Relaxed point defects in Hf4N3 (C2/m)

Each is one defect in a periodic cell, named by the atoms that it adds and removes. Nearby atoms may have rearranged, and its site needn't be the most stable one. Unless it was free, the lattice is the bulk crystal's, which may come from another functional.

One N vacancy (Hf36N26), relaxed in r2SCAN:
62
Lattice="0 -9.6146 0 -6.3399 4.8073 5.45 -9.6343 0 -5.3697" pbc="T T T"
N -9.628 -6.405 -5.366
N -9.628 -3.21 -5.366
Hf -8.615 -6.443 -3.358
Hf -8.615 -3.172 -3.358
Hf -8.638 0 -3.371
Hf -6.332 -8.003 -1.977
Hf -6.319 -4.807 -1.979
Hf -6.332 -1.611 -1.977
Hf -11.66 -6.412 -1.949
Hf -11.66 -3.202 -1.949
Hf -11.617 0 -1.95
N -2.425 -8.019 -1.321
N -7.74 -6.374 -1.283
N -13.064 -4.807 -1.255
N -2.413 -4.807 -1.307
N -7.74 -3.24 -1.283
N -13.069 -1.595 -1.261
N -2.425 -1.596 -1.321
N -13.069 1.595 -1.261
Hf -3.865 -6.408 -0.654
Hf -3.865 -3.207 -0.654
Hf -9.194 -4.807 -0.63
Hf -14.519 -3.209 -0.596
Hf -9.213 -1.606 -0.63
Hf -14.51 0 -0.584
Hf -3.881 0 -0.634
Hf -9.213 1.606 -0.63
Hf -14.519 3.209 -0.596
N -5.311 -8.008 0.023
N -5.327 -4.807 0.03
N -5.311 -1.607 0.023
N 0 0 0.001
N -10.649 -6.401 0.054
N -10.649 -3.213 0.054
N -10.663 0 0.055
Hf -1.464 -8.009 0.666
Hf -6.79 -6.432 0.693
Hf -12.124 -4.807 0.735
Hf -1.459 -4.807 0.677
Hf -6.79 -3.182 0.693
Hf -12.093 -1.591 0.72
Hf -1.464 -1.606 0.666
Hf -12.093 1.591 0.72
Hf -6.768 0 0.756
N -2.907 -6.408 1.334
N -2.907 -3.207 1.334
N -2.906 0 1.336
N -8.244 -4.807 1.361
N -13.548 -3.196 1.373
N -8.237 -1.618 1.374
N -13.576 0 1.395
N -8.237 1.618 1.374
N -13.548 3.196 1.373
Hf -4.325 -4.807 2.02
Hf -4.312 -1.6 2.031
Hf -9.617 0 2.025
Hf -4.312 1.6 2.031
Hf -9.651 -3.196 2.054
Hf -9.651 3.196 2.054
Hf -7.349 -4.807 3.446
Hf -7.346 -1.598 3.445
Hf -7.346 1.598 3.445
